Relaxed structures from a DFT study of the reaction PH3(g) → PH2* + H* (dissociative adsorption) at neighbouring atoms of two dimers in one row (bare Ge and bare Ge) on clean Ge(001)-2×1

They can include metastable forms and reference structures, such as a clean host or a free molecule. Learned potentials proposed many of the starting structures, and made any amorphous part.

A slab (Ge112H35P), relaxed in r2SCAN+rVV10 with the first 64 atoms held:
148
Lattice="16.001 0 0 0 16.001 0 0 0 25" pbc="T T F"
H 2 0.829 6
H 6 0.829 6
H 10.001 0.829 6
H 14.001 0.829 6
H 2 3.171 6
H 6 3.171 6
H 10.001 3.171 6
H 14.001 3.171 6
H 2 4.829 6
H 6 4.829 6
H 10.001 4.829 6
H 14.001 4.829 6
H 2 7.171 6
H 6 7.171 6
H 10.001 7.171 6
H 14.001 7.171 6
H 2 8.83 6
H 6 8.83 6
H 10.001 8.83 6
H 14.001 8.83 6
H 2 11.172 6
H 6 11.172 6
H 10.001 11.172 6
H 14.001 11.172 6
H 2 12.83 6
H 6 12.83 6
H 10.001 12.83 6
H 14.001 12.83 6
H 2 15.172 6
H 6 15.172 6
H 10.001 15.172 6
H 14.001 15.172 6
Ge 2 2 7
Ge 6 2 7
Ge 10.001 2 7
Ge 14.001 2 7
Ge 2 6 7
Ge 6 6 7
Ge 10.001 6 7
Ge 14.001 6 7
Ge 2 10.001 7
Ge 6 10.001 7
Ge 10.001 10.001 7
Ge 14.001 10.001 7
Ge 2 14.001 7
Ge 6 14.001 7
Ge 10.001 14.001 7
Ge 14.001 14.001 7
Ge 0 2 8.414
Ge 4 2 8.414
Ge 8.001 2 8.414
Ge 12.001 2 8.414
Ge 0 6 8.414
Ge 4 6 8.414
Ge 8.001 6 8.414
Ge 12.001 6 8.414
Ge 0 10.001 8.414
Ge 4 10.001 8.414
Ge 8.001 10.001 8.414
Ge 12.001 10.001 8.414
Ge 0 14.001 8.414
Ge 4 14.001 8.414
Ge 8.001 14.001 8.414
Ge 12.001 14.001 8.414
Ge 4.065 0 9.824
Ge 7.989 0 9.824
Ge 12.062 0 9.824
Ge 15.985 0 9.826
Ge 4.014 4 9.825
Ge 7.943 4 9.825
Ge 12.018 3.996 9.82
Ge 15.935 4.001 9.825
Ge 4.062 8 9.822
Ge 7.989 8.001 9.823
Ge 12.058 8 9.823
Ge 15.982 8.001 9.825
Ge 4.014 12.001 9.824
Ge 7.944 12.001 9.825
Ge 12.018 12.004 9.82
Ge 15.935 12 9.825
Ge 2.032 0.001 11.142
Ge 10.031 0 11.149
Ge 1.966 4 11.144
Ge 9.98 3.998 11.142
Ge 2.03 8.001 11.14
Ge 10.03 8.001 11.147
Ge 1.966 12.001 11.143
Ge 9.981 12.002 11.141
Ge 6.033 0 11.33
Ge 14.027 0 11.332
Ge 5.972 4 11.327
Ge 13.967 4.003 11.333
Ge 6.029 8.001 11.324
Ge 14.024 8.001 11.33
Ge 5.972 12.002 11.327
Ge 13.967 11.998 11.333
Ge 1.997 2 12.534
Ge 9.999 2 12.536
Ge 1.993 6.003 12.531
Ge 9.992 5.99 12.518
Ge 1.993 9.999 12.533
Ge 9.991 10.012 12.52
Ge 1.996 14.001 12.531
Ge 9.999 14 12.533
Ge 6 2.001 12.789
Ge 13.992 2.001 12.792
Ge 6.001 6 12.785
Ge 13.977 6.004 12.796
Ge 6 10.001 12.784
Ge 13.977 9.997 12.795
Ge 6 14 12.791
Ge 13.992 14 12.793
Ge 3.913 1.871 14.127
Ge 11.907 1.871 14.137
Ge 0.08 2.127 14.127
Ge 8.084 2.13 14.132
Ge 0.077 5.869 14.124
Ge 8.109 5.87 14.078
Ge 3.912 6.126 14.12
Ge 11.884 6.146 14.134
Ge 3.913 9.877 14.12
Ge 11.885 9.855 14.135
Ge 0.076 10.129 14.124
Ge 8.108 10.13 14.079
Ge 0.082 13.871 14.125
Ge 8.086 13.87 14.13
Ge 3.911 14.133 14.125
Ge 11.905 14.13 14.135
Ge 0.982 -0.001 14.914
Ge 8.986 0 14.923
Ge 3.01 3.999 14.911
Ge 11 4.005 14.903
Ge 0.972 7.999 14.921
Ge 3.009 12.004 14.91
Ge 10.999 11.996 14.903
Ge 8.871 8 15.084
Ge 3.374 0.001 15.74
Ge 11.376 0 15.747
Ge 0.62 4 15.737
Ge 8.616 4.017 15.717
Ge 3.371 8.001 15.723
Ge 0.62 11.999 15.736
Ge 8.615 11.983 15.717
Ge 11.361 8.001 15.786
H 6.256 7.997 17.027
P 7.664 7.993 17.148
H 7.861 6.897 18.011
H 7.866 9.076 18.025

A slab (Ge112H35P), relaxed in r2SCAN+rVV10 with the first 64 atoms held:
148
Lattice="16.001 0 0 0 16.001 0 0 0 25" pbc="T T F"
H 2 0.829 6
H 6 0.829 6
H 10.001 0.829 6
H 14.001 0.829 6
H 2 3.171 6
H 6 3.171 6
H 10.001 3.171 6
H 14.001 3.171 6
H 2 4.829 6
H 6 4.829 6
H 10.001 4.829 6
H 14.001 4.829 6
H 2 7.171 6
H 6 7.171 6
H 10.001 7.171 6
H 14.001 7.171 6
H 2 8.83 6
H 6 8.83 6
H 10.001 8.83 6
H 14.001 8.83 6
H 2 11.172 6
H 6 11.172 6
H 10.001 11.172 6
H 14.001 11.172 6
H 2 12.83 6
H 6 12.83 6
H 10.001 12.83 6
H 14.001 12.83 6
H 2 15.172 6
H 6 15.172 6
H 10.001 15.172 6
H 14.001 15.172 6
Ge 2 2 7
Ge 6 2 7
Ge 10.001 2 7
Ge 14.001 2 7
Ge 2 6 7
Ge 6 6 7
Ge 10.001 6 7
Ge 14.001 6 7
Ge 2 10.001 7
Ge 6 10.001 7
Ge 10.001 10.001 7
Ge 14.001 10.001 7
Ge 2 14.001 7
Ge 6 14.001 7
Ge 10.001 14.001 7
Ge 14.001 14.001 7
Ge 0 2 8.414
Ge 4 2 8.414
Ge 8.001 2 8.414
Ge 12.001 2 8.414
Ge 0 6 8.414
Ge 4 6 8.414
Ge 8.001 6 8.414
Ge 12.001 6 8.414
Ge 0 10.001 8.414
Ge 4 10.001 8.414
Ge 8.001 10.001 8.414
Ge 12.001 10.001 8.414
Ge 0 14.001 8.414
Ge 4 14.001 8.414
Ge 8.001 14.001 8.414
Ge 12.001 14.001 8.414
Ge 4.065 0 9.824
Ge 7.989 0 9.824
Ge 12.062 0 9.824
Ge 15.985 0 9.826
Ge 4.014 4 9.825
Ge 7.944 4 9.824
Ge 12.019 3.997 9.82
Ge 15.936 4.001 9.825
Ge 4.062 8 9.822
Ge 7.989 8.001 9.823
Ge 12.058 8.001 9.823
Ge 15.982 8.001 9.825
Ge 4.014 12.001 9.825
Ge 7.944 12.001 9.825
Ge 12.018 12.004 9.82
Ge 15.935 12 9.825
Ge 2.032 0.001 11.143
Ge 10.032 0.001 11.148
Ge 1.967 4 11.144
Ge 9.981 3.997 11.141
Ge 2.029 8.001 11.14
Ge 10.03 8.001 11.147
Ge 1.966 12.001 11.143
Ge 9.98 12.001 11.142
Ge 6.032 0.001 11.33
Ge 14.027 0 11.332
Ge 5.973 4 11.326
Ge 13.968 4.003 11.333
Ge 6.029 8.001 11.324
Ge 14.024 8 11.33
Ge 5.973 12.002 11.327
Ge 13.967 11.998 11.333
Ge 1.997 2 12.535
Ge 10.001 2 12.536
Ge 1.994 6.003 12.531
Ge 9.995 5.989 12.517
Ge 1.992 9.999 12.532
Ge 9.989 10.01 12.523
Ge 1.997 14.002 12.532
Ge 9.999 14.001 12.533
Ge 6 2.002 12.789
Ge 13.993 2.001 12.792
Ge 6.001 6.001 12.785
Ge 13.98 6.005 12.797
Ge 6 10.001 12.784
Ge 13.978 9.997 12.796
Ge 6 14.001 12.79
Ge 13.992 14.001 12.793
Ge 3.914 1.872 14.127
Ge 11.908 1.873 14.137
Ge 0.081 2.128 14.127
Ge 8.085 2.129 14.13
Ge 0.079 5.87 14.125
Ge 8.112 5.871 14.076
Ge 3.913 6.127 14.12
Ge 11.886 6.145 14.133
Ge 3.911 9.877 14.118
Ge 11.885 9.856 14.135
Ge 0.076 10.129 14.126
Ge 8.106 10.131 14.084
Ge 0.082 13.872 14.126
Ge 8.086 13.87 14.129
Ge 3.912 14.133 14.125
Ge 11.905 14.132 14.134
Ge 0.983 -0.001 14.915
Ge 8.987 -0.001 14.922
Ge 3.011 4 14.912
Ge 11.001 4.006 14.905
Ge 0.975 8 14.923
Ge 3.009 12.005 14.909
Ge 10.999 11.997 14.902
Ge 8.872 8.001 15.086
Ge 3.374 0.001 15.74
Ge 11.377 0 15.746
Ge 0.622 4 15.737
Ge 8.616 4.017 15.714
Ge 3.374 8.003 15.724
Ge 0.62 12 15.737
Ge 8.616 11.986 15.719
Ge 11.363 8 15.786
H 6.263 7.906 17.034
P 7.672 7.931 17.152
H 7.9 6.807 17.968
H 7.85 8.978 18.076

A slab (Ge112H35P), relaxed in r2SCAN+rVV10 with the first 64 atoms held:
148
Lattice="16.001 0 0 0 16.001 0 0 0 25" pbc="T T F"
H 2 0.829 6
H 6 0.829 6
H 10.001 0.829 6
H 14.001 0.829 6
H 2 3.171 6
H 6 3.171 6
H 10.001 3.171 6
H 14.001 3.171 6
H 2 4.829 6
H 6 4.829 6
H 10.001 4.829 6
H 14.001 4.829 6
H 2 7.171 6
H 6 7.171 6
H 10.001 7.171 6
H 14.001 7.171 6
H 2 8.83 6
H 6 8.83 6
H 10.001 8.83 6
H 14.001 8.83 6
H 2 11.172 6
H 6 11.172 6
H 10.001 11.172 6
H 14.001 11.172 6
H 2 12.83 6
H 6 12.83 6
H 10.001 12.83 6
H 14.001 12.83 6
H 2 15.172 6
H 6 15.172 6
H 10.001 15.172 6
H 14.001 15.172 6
Ge 2 2 7
Ge 6 2 7
Ge 10.001 2 7
Ge 14.001 2 7
Ge 2 6 7
Ge 6 6 7
Ge 10.001 6 7
Ge 14.001 6 7
Ge 2 10.001 7
Ge 6 10.001 7
Ge 10.001 10.001 7
Ge 14.001 10.001 7
Ge 2 14.001 7
Ge 6 14.001 7
Ge 10.001 14.001 7
Ge 14.001 14.001 7
Ge 0 2 8.414
Ge 4 2 8.414
Ge 8.001 2 8.414
Ge 12.001 2 8.414
Ge 0 6 8.414
Ge 4 6 8.414
Ge 8.001 6 8.414
Ge 12.001 6 8.414
Ge 0 10.001 8.414
Ge 4 10.001 8.414
Ge 8.001 10.001 8.414
Ge 12.001 10.001 8.414
Ge 0 14.001 8.414
Ge 4 14.001 8.414
Ge 8.001 14.001 8.414
Ge 12.001 14.001 8.414
Ge 4.066 0 9.824
Ge 7.99 0.001 9.825
Ge 12.061 0 9.825
Ge 15.985 0 9.826
Ge 4.014 4 9.825
Ge 7.943 4 9.824
Ge 12.018 3.997 9.82
Ge 15.935 4.001 9.825
Ge 4.063 8 9.822
Ge 7.989 8.001 9.822
Ge 12.058 8 9.823
Ge 15.982 8.001 9.825
Ge 4.014 12.001 9.825
Ge 7.943 12.001 9.824
Ge 12.018 12.004 9.819
Ge 15.935 12 9.825
Ge 2.033 0 11.142
Ge 1.966 4 11.143
Ge 9.98 3.998 11.141
Ge 2.03 8.002 11.139
Ge 10.029 8 11.148
Ge 1.966 12.001 11.144
Ge 9.98 12.004 11.14
Ge 10.032 0.003 11.15
Ge 6.033 0 11.33
Ge 14.027 0 11.332
Ge 5.972 4 11.327
Ge 13.967 4.003 11.332
Ge 6.029 8 11.324
Ge 14.023 8 11.329
Ge 5.972 12.001 11.327
Ge 13.967 11.999 11.332
Ge 1.997 1.999 12.534
Ge 10 2.003 12.538
Ge 1.991 6.003 12.529
Ge 9.991 5.988 12.518
Ge 1.993 9.999 12.533
Ge 9.992 10.013 12.518
Ge 1.996 14.001 12.533
Ge 9.998 14.002 12.534
Ge 6.001 2.001 12.79
Ge 13.991 2.001 12.792
Ge 6 6.001 12.786
Ge 13.978 6.004 12.796
Ge 5.999 10 12.785
Ge 13.978 9.997 12.795
Ge 6 13.999 12.791
Ge 13.991 14 12.794
Ge 3.914 1.871 14.126
Ge 11.907 1.871 14.139
Ge 0.081 2.127 14.125
Ge 8.084 2.13 14.133
Ge 0.076 5.869 14.123
Ge 8.108 5.867 14.08
Ge 3.909 6.128 14.118
Ge 11.884 6.144 14.132
Ge 3.911 9.873 14.121
Ge 11.886 9.857 14.133
Ge 0.075 10.129 14.125
Ge 8.108 10.131 14.077
Ge 0.081 13.871 14.126
Ge 8.084 13.869 14.132
Ge 3.912 14.132 14.126
Ge 11.903 14.128 14.136
Ge 0.982 -0.001 14.914
Ge 8.985 -0.001 14.923
Ge 3.009 3.999 14.908
Ge 11 4.005 14.906
Ge 0.972 7.999 14.921
Ge 3.009 12.003 14.91
Ge 10.999 11.995 14.903
Ge 8.876 7.999 15.075
Ge 3.375 0.001 15.74
Ge 0.619 3.999 15.736
Ge 8.615 4.016 15.722
Ge 3.37 8 15.727
Ge 0.62 11.998 15.737
Ge 8.616 11.981 15.719
Ge 11.374 15.998 15.747
Ge 11.362 7.999 15.781
H 6.302 8.031 17.075
P 7.713 8.012 17.159
H 7.923 6.919 18.022
H 7.951 9.094 18.028

A slab (Ge112H37P), relaxed in r2SCAN+rVV10 with the first 64 atoms held:
150
Lattice="16.001 0 0 0 16.001 0 0 0 25" pbc="T T F"
H 2 0.829 6
H 6 0.829 6
H 10.001 0.829 6
H 14.001 0.829 6
H 2 3.171 6
H 6 3.171 6
H 10.001 3.171 6
H 14.001 3.171 6
H 2 4.829 6
H 6 4.829 6
H 10.001 4.829 6
H 14.001 4.829 6
H 2 7.171 6
H 6 7.171 6
H 10.001 7.171 6
H 14.001 7.171 6
H 2 8.83 6
H 6 8.83 6
H 10.001 8.83 6
H 14.001 8.83 6
H 2 11.172 6
H 6 11.172 6
H 10.001 11.172 6
H 14.001 11.172 6
H 2 12.83 6
H 6 12.83 6
H 10.001 12.83 6
H 14.001 12.83 6
H 2 15.172 6
H 6 15.172 6
H 10.001 15.172 6
H 14.001 15.172 6
Ge 2 2 7
Ge 6 2 7
Ge 10.001 2 7
Ge 14.001 2 7
Ge 2 6 7
Ge 6 6 7
Ge 10.001 6 7
Ge 14.001 6 7
Ge 2 10.001 7
Ge 6 10.001 7
Ge 10.001 10.001 7
Ge 14.001 10.001 7
Ge 2 14.001 7
Ge 6 14.001 7
Ge 10.001 14.001 7
Ge 14.001 14.001 7
Ge 0 2 8.414
Ge 4 2 8.414
Ge 8.001 2 8.414
Ge 12.001 2 8.414
Ge 0 6 8.414
Ge 4 6 8.414
Ge 8.001 6 8.414
Ge 12.001 6 8.414
Ge 0 10.001 8.414
Ge 4 10.001 8.414
Ge 8.001 10.001 8.414
Ge 12.001 10.001 8.414
Ge 0 14.001 8.414
Ge 4 14.001 8.414
Ge 8.001 14.001 8.414
Ge 12.001 14.001 8.414
Ge 4.059 0.001 9.821
Ge 7.987 0.004 9.822
Ge 12.058 0.001 9.825
Ge 15.981 0 9.829
Ge 4.018 4 9.827
Ge 7.943 4 9.825
Ge 12.015 3.996 9.821
Ge 15.941 4 9.822
Ge 4.061 7.999 9.823
Ge 7.981 7.999 9.819
Ge 12.048 8 9.823
Ge 15.984 8.001 9.828
Ge 4.015 12.001 9.826
Ge 7.953 12.001 9.822
Ge 12.021 12.002 9.819
Ge 15.94 12.002 9.824
Ge 2.029 0 11.144
Ge 10.025 0 11.147
Ge 1.97 4 11.144
Ge 9.976 4.001 11.146
Ge 2.031 8.001 11.147
Ge 10.016 8.003 11.143
Ge 1.969 12 11.147
Ge 9.986 11.999 11.142
Ge 6.027 0.007 11.321
Ge 5.976 4.006 11.334
Ge 13.973 3.995 11.323
Ge 6.026 7.993 11.328
Ge 14.017 8.006 11.325
Ge 5.982 11.996 11.32
Ge 13.974 12.007 11.33
Ge 14.022 15.994 11.338
Ge 1.999 2 12.534
Ge 10.002 2.002 12.544
Ge 2 5.999 12.535
Ge 9.967 5.997 12.513
Ge 2 10 12.54
Ge 10.004 10.001 12.505
Ge 1.999 14.002 12.535
Ge 10.036 14.004 12.512
Ge 5.997 2.001 12.791
Ge 14.003 2.001 12.792
Ge 6.016 5.999 12.804
Ge 14.012 5.999 12.775
Ge 5.999 10 12.781
Ge 14.001 10.002 12.788
Ge 5.986 14.003 12.77
Ge 13.982 14 12.81
Ge 3.911 1.873 14.129
Ge 11.921 1.858 14.145
Ge 0.088 2.126 14.13
Ge 8.079 2.149 14.142
Ge 0.088 5.869 14.132
Ge 8.121 5.906 14.114
Ge 11.902 6.027 14.073
Ge 3.919 6.131 14.126
Ge 3.919 9.871 14.132
Ge 8.119 10 14.057
Ge 11.881 10.007 14.07
Ge 0.085 10.13 14.134
Ge 0.082 13.868 14.128
Ge 8.097 13.977 14.062
Ge 3.913 14.132 14.131
Ge 11.875 14.092 14.124
Ge 9.04 0.051 14.935
Ge 3.014 4.005 14.915
Ge 10.956 3.953 14.939
Ge 0.986 8 14.918
Ge 3.018 12 14.917
Ge 0.985 15.996 14.914
Ge 8.697 7.975 15.319
Ge 11.199 8.014 15.33
Ge 8.785 11.992 15.33
Ge 11.279 12.028 15.315
Ge 3.376 0.003 15.744
Ge 0.622 3.996 15.745
Ge 8.574 4.03 15.74
Ge 3.379 7.997 15.742
Ge 0.627 12.002 15.745
Ge 11.422 15.976 15.739
H 11.742 7.99 16.77
H 8.219 12.017 16.758
H 11.781 11.991 16.769
H 6.601 7.928 17.181
P 7.96 8.173 17.528
H 8.205 6.805 17.831

A slab (Ge112H35P), relaxed in r2SCAN+rVV10 with the first 64 atoms held:
148
Lattice="16.001 0 0 0 16.001 0 0 0 25" pbc="T T F"
H 2 0.829 6
H 6 0.829 6
H 10.001 0.829 6
H 14.001 0.829 6
H 2 3.171 6
H 6 3.171 6
H 10.001 3.171 6
H 14.001 3.171 6
H 2 4.829 6
H 6 4.829 6
H 10.001 4.829 6
H 14.001 4.829 6
H 2 7.171 6
H 6 7.171 6
H 10.001 7.171 6
H 14.001 7.171 6
H 2 8.83 6
H 6 8.83 6
H 10.001 8.83 6
H 14.001 8.83 6
H 2 11.172 6
H 6 11.172 6
H 10.001 11.172 6
H 14.001 11.172 6
H 2 12.83 6
H 6 12.83 6
H 10.001 12.83 6
H 14.001 12.83 6
H 2 15.172 6
H 6 15.172 6
H 10.001 15.172 6
H 14.001 15.172 6
Ge 2 2 7
Ge 6 2 7
Ge 10.001 2 7
Ge 14.001 2 7
Ge 2 6 7
Ge 6 6 7
Ge 10.001 6 7
Ge 14.001 6 7
Ge 2 10.001 7
Ge 6 10.001 7
Ge 10.001 10.001 7
Ge 14.001 10.001 7
Ge 2 14.001 7
Ge 6 14.001 7
Ge 10.001 14.001 7
Ge 14.001 14.001 7
Ge 0 2 8.414
Ge 4 2 8.414
Ge 8.001 2 8.414
Ge 12.001 2 8.414
Ge 0 6 8.414
Ge 4 6 8.414
Ge 8.001 6 8.414
Ge 12.001 6 8.414
Ge 0 10.001 8.414
Ge 4 10.001 8.414
Ge 8.001 10.001 8.414
Ge 12.001 10.001 8.414
Ge 0 14.001 8.414
Ge 4 14.001 8.414
Ge 8.001 14.001 8.414
Ge 12.001 14.001 8.414
Ge 4.055 0.002 9.817
Ge 7.981 -0.001 9.821
Ge 12.062 0 9.822
Ge 15.987 0.002 9.821
Ge 4.015 4.001 9.828
Ge 7.942 4 9.829
Ge 12.011 3.995 9.825
Ge 15.935 4.001 9.825
Ge 4.064 7.999 9.822
Ge 7.991 8.004 9.833
Ge 12.06 8.002 9.826
Ge 15.99 7.999 9.825
Ge 4.013 12 9.824
Ge 7.943 12 9.821
Ge 12.022 12.002 9.819
Ge 15.94 12 9.823
Ge 2.028 0.003 11.143
Ge 10.028 0.006 11.139
Ge 1.966 4.003 11.144
Ge 2.035 7.998 11.144
Ge 1.969 11.998 11.146
Ge 9.981 11.981 11.134
Ge 9.974 4.006 11.153
Ge 10.039 7.987 11.163
Ge 6.019 0.015 11.317
Ge 14.031 0.011 11.324
Ge 5.973 4.015 11.336
Ge 13.966 4.006 11.33
Ge 6.025 7.988 11.329
Ge 14.031 7.99 11.324
Ge 5.975 11.991 11.324
Ge 13.973 11.996 11.328
Ge 1.996 2.002 12.534
Ge 10.002 1.992 12.54
Ge 1.997 6.001 12.539
Ge 1.997 9.998 12.536
Ge 9.974 10.008 12.539
Ge 1.996 14.002 12.528
Ge 9.997 13.988 12.499
Ge 9.97 5.988 12.55
Ge 5.99 2.008 12.788
Ge 13.995 2.006 12.791
Ge 6.021 6.004 12.817
Ge 13.975 6 12.8
Ge 5.985 9.991 12.784
Ge 13.997 9.989 12.781
Ge 5.959 14.009 12.757
Ge 14.013 14.008 12.773
Ge 3.906 1.879 14.129
Ge 11.908 1.897 14.135
Ge 0.08 2.135 14.129
Ge 8.07 2.178 14.132
Ge 0.073 5.869 14.124
Ge 8.119 5.945 14.136
Ge 3.917 6.135 14.129
Ge 11.887 6.154 14.141
Ge 11.913 9.801 14.118
Ge 3.909 9.865 14.134
Ge 8.083 9.933 14.087
Ge 0.08 10.123 14.123
Ge 0.087 13.875 14.124
Ge 8.058 14.007 14.055
Ge 3.899 14.135 14.131
Ge 11.917 14.162 14.089
Ge 0.981 0.006 14.912
Ge 9.007 0.078 14.932
Ge 3.009 4.011 14.917
Ge 10.985 4.027 14.909
Ge 0.975 7.994 14.917
Ge 3.01 11.997 14.91
Ge 11.198 11.983 14.883
Ge 8.727 11.986 15.265
Ge 8.797 7.968 15.378
Ge 3.373 0.008 15.744
Ge 11.401 0.008 15.738
Ge 0.617 4.005 15.742
Ge 8.606 4.046 15.724
Ge 3.366 7.997 15.748
Ge 0.617 11.998 15.734
Ge 11.351 7.994 15.79
H 8.4 12.041 16.765
H 6.462 7.858 16.986
P 7.763 8.17 17.475
H 8.03 6.823 17.846
